Relaxed surfaces of Co3Al3Si4 (Im-3m)

Miller indices refer to the conventional cell with roughly a = 8.0 Å. A slab's termination, or an adsorbate's site, needn't be the most stable one. Unless it was free, the lattice is the bulk crystal's, which may come from another functional.

A (111) slab with H added as an adsorbate (Al24Co24HSi32), relaxed in RPBE with the first 53 atoms held:
81
Lattice="11.5343 0 0 5.7671 9.989 0 0 0 23.2851" pbc="T T F"
Si 0 0 5.934
Co 1.909 1.102 6.52
Co 9.625 1.102 6.52
Co 5.767 7.784 6.52
Si 11.534 4.565 6.707
Si 9.721 7.706 6.707
Si 13.348 7.706 6.707
Al 4.236 0.748 6.814
Al 7.298 0.748 6.814
Al 2.765 3.295 6.814
Al 8.769 3.295 6.814
Al 4.297 5.947 6.814
Al 7.238 5.947 6.814
Si 11.534 2.166 7.257
Co 9.582 5.532 7.298
Co 13.487 5.532 7.298
Si 7.643 8.906 7.257
Co 11.534 8.914 7.298
Si 15.426 8.906 7.257
Si 11.534 6.659 8.058
Si 5.767 3.33 8.173
Si 1.861 1.074 8.793
Co 5.767 1.126 8.779
Si 9.673 1.074 8.793
Co 3.859 4.431 8.779
Co 7.675 4.431 8.779
Si 5.767 7.84 8.793
Al 10.08 4.171 9.231
Al 12.989 4.171 9.231
Al 8.652 6.644 9.231
Al 14.416 6.644 9.231
Al 10.107 9.163 9.231
Al 12.962 9.163 9.231
Si 3.891 2.246 9.645
Si 7.644 2.246 9.645
Co 11.534 2.239 9.607
Si 5.767 5.497 9.645
Co 7.706 8.87 9.607
Co 15.363 8.87 9.607
Si 0 0 10.284
Si 11.534 6.659 10.501
Si 5.767 1.163 11.14
Si 3.891 4.413 11.14
Si 7.644 4.413 11.14
Co 11.534 4.421 11.178
Co 9.596 7.779 11.178
Co 13.473 7.779 11.178
Al 2.882 0.015 11.554
Al 8.652 0.015 11.554
Al 1.454 2.488 11.554
Al 10.08 2.488 11.554
Al 4.339 7.485 11.554
Al 7.195 7.485 11.554
Co 3.855 2.226 12.008
Co 7.676 2.23 12.003
Co 5.769 5.532 12.003
Si 9.675 5.586 11.993
Si 13.4 5.597 11.997
Si 11.547 8.806 11.997
Si 5.766 3.329 12.607
Si 17.233 9.95 12.79
Co 1.939 1.12 13.487
Co 9.571 1.127 13.475
Si 11.542 4.494 13.526
Co 5.762 7.725 13.475
Si 9.663 7.749 13.526
Si 13.477 7.781 13.516
Al 4.29 0.711 13.98
Al 7.239 0.721 13.962
Al 2.761 3.36 13.98
Al 8.788 3.362 13.977
Al 4.244 5.909 13.962
Al 7.305 5.929 13.977
Si 11.517 2.082 14.082
Si 7.562 8.933 14.082
Co 9.636 5.563 14.266
Co 13.453 5.564 14.27
Co 11.545 8.869 14.27
Si 15.491 8.944 14.387
Si 11.552 6.67 14.833
H 15.367 8.872 15.894

A (111) slab with CO added as an adsorbate (Al24CCo24OSi32), relaxed in RPBE with the first 53 atoms held:
82
Lattice="11.5343 0 0 5.7671 9.989 0 0 0 23.2851" pbc="T T F"
Si 0 0 5.934
Co 1.909 1.102 6.52
Co 9.625 1.102 6.52
Co 5.767 7.784 6.52
Si 11.534 4.565 6.707
Si 9.721 7.706 6.707
Si 13.348 7.706 6.707
Al 4.236 0.748 6.814
Al 7.298 0.748 6.814
Al 2.765 3.295 6.814
Al 8.769 3.295 6.814
Al 4.297 5.947 6.814
Al 7.238 5.947 6.814
Si 11.534 2.166 7.257
Co 9.582 5.532 7.298
Co 13.487 5.532 7.298
Si 7.643 8.906 7.257
Co 11.534 8.914 7.298
Si 15.426 8.906 7.257
Si 11.534 6.659 8.058
Si 5.767 3.33 8.173
Si 1.861 1.074 8.793
Co 5.767 1.126 8.779
Si 9.673 1.074 8.793
Co 3.859 4.431 8.779
Co 7.675 4.431 8.779
Si 5.767 7.84 8.793
Al 10.08 4.171 9.231
Al 12.989 4.171 9.231
Al 8.652 6.644 9.231
Al 14.416 6.644 9.231
Al 10.107 9.163 9.231
Al 12.962 9.163 9.231
Si 3.891 2.246 9.645
Si 7.644 2.246 9.645
Co 11.534 2.239 9.607
Si 5.767 5.497 9.645
Co 7.706 8.87 9.607
Co 15.363 8.87 9.607
Si 0 0 10.284
Si 11.534 6.659 10.501
Si 5.767 1.163 11.14
Si 3.891 4.413 11.14
Si 7.644 4.413 11.14
Co 11.534 4.421 11.178
Co 9.596 7.779 11.178
Co 13.473 7.779 11.178
Al 2.882 0.015 11.554
Al 8.652 0.015 11.554
Al 1.454 2.488 11.554
Al 10.08 2.488 11.554
Al 4.339 7.485 11.554
Al 7.195 7.485 11.554
Co 3.86 2.226 12.013
Co 7.67 2.231 12.011
Co 5.77 5.533 12.013
Si 9.685 5.581 11.993
Si 13.418 5.573 12.032
Si 11.543 8.8 11.993
Si 5.765 3.33 12.609
Si 11.524 0.005 12.727
Co 1.944 1.123 13.487
Co 9.572 1.133 13.481
Co 5.765 7.744 13.488
Si 9.658 7.742 13.502
Si 11.547 4.496 13.568
Si 13.414 7.733 13.567
Al 4.29 0.697 13.976
Al 7.249 0.685 13.995
Al 2.695 3.341 13.958
Al 8.795 3.37 13.992
Al 7.308 5.927 13.978
Al 4.222 5.976 13.953
Si 11.522 2.099 14.079
Si 7.577 8.943 14.071
Si 15.478 8.951 14.079
Co 9.639 5.572 14.264
Co 11.528 8.844 14.264
Co 13.507 5.52 14.428
Si 11.535 6.66 14.903
C 13.77 5.358 16.171
O 13.959 5.243 17.317
